Relaxed structures: In0.9375Al0.0625As0.875Sb0.125/In0.3125Al0.6875As0.5625Sb0.4375 on GaSb(001)

Each layer is strained to the substrate's lattice, and an alloy is one quasirandom cell.

A superlattice of the two layers (Al19As34In29Sb14), relaxed in r2SCAN:
96
Lattice="8.6394 0 0 0 8.6394 0 0 0 36.0144" pbc="T T T"
In 4.24 0.045 0.725
In 4.259 4.264 0.769
In 0.051 8.618 0.811
In 0.04 4.329 0.893
As 6.446 0.007 2.197
As 6.431 4.31 2.305
As 2.195 4.325 2.416
As 2.172 8.63 2.359
In 6.458 2.108 3.788
In 6.423 6.529 3.781
In 2.172 2.135 3.886
In 2.2 6.502 3.909
As 8.603 2.137 5.325
As 8.592 6.505 5.303
As 4.349 2.03 5.382
As 4.354 6.6 5.44
In 4.401 4.29 6.767
In 8.533 4.328 6.788
Al 4.333 0.024 6.853
In 8.629 8.635 6.876
As 2.281 0.034 8.281
As 6.361 0.025 8.287
Sb 2.162 4.309 8.389
As 6.454 4.297 8.384
In 6.375 6.509 9.815
In 6.456 2.13 9.906
In 2.286 6.613 9.92
In 2.183 2.049 10.006
As 4.355 2.139 11.512
As 8.607 2.115 11.461
As 4.367 6.505 11.513
Sb 8.616 6.521 11.456
In 8.625 4.229 13.037
In 4.345 4.319 13.014
In 4.374 0.005 13.062
In 8.593 0.088 13.127
As 2.178 0.024 14.532
As 2.167 4.303 14.512
As 6.483 4.31 14.601
As 6.47 0.02 14.679
In 2.144 6.482 16.007
In 2.188 2.167 16.053
In 6.47 2.187 16.183
In 6.504 6.465 16.162
As 0.068 2.167 17.642
As 4.252 6.474 17.596
As 4.27 2.178 17.663
As 0.079 6.484 17.659
Al 0.154 4.312 18.936
Al 4.188 4.343 18.915
Al 4.203 8.629 18.894
Al 0.139 0.021 18.95
Sb 6.478 4.379 20.267
Sb 6.461 8.6 20.301
As 2.203 0.026 20.375
As 2.184 4.313 20.396
Al 2.187 6.501 21.693
Al 2.254 2.159 21.782
Al 6.465 6.472 21.842
In 6.366 2.191 21.971
Sb 4.288 6.409 23.329
Sb 0.037 6.509 23.259
Sb 0.127 2.136 23.377
As 4.15 2.236 23.403
In 4.302 0.074 24.946
Al 4.203 4.228 24.871
In 0.099 4.362 25.008
In 8.63 8.601 25.098
As 2.307 4.396 26.432
Sb 6.35 4.282 26.486
As 2.201 8.554 26.516
As 6.42 0.031 26.594
Al 2.3 6.464 27.806
In 2.195 2.17 27.898
Al 6.334 6.56 27.927
Al 6.455 2.076 28.03
Sb 0.054 6.469 29.261
As 4.256 6.493 29.319
As 4.374 2.137 29.416
As 8.599 2.147 29.356
Al 0.135 0.084 30.735
Al 0.111 4.213 30.727
Al 4.231 4.33 30.651
Al 4.209 8.618 30.686
As 2.2 4.273 32.115
Sb 6.466 4.368 32.094
Sb 6.475 8.579 32.096
As 2.192 0.033 32.16
Al 2.162 6.46 33.429
Al 2.263 2.168 33.563
Al 6.501 6.471 33.659
In 6.347 2.158 33.769
Sb 0.073 6.449 35.087
Sb 4.266 6.461 35.053
Sb 0.126 2.179 35.155
As 4.14 2.166 35.179
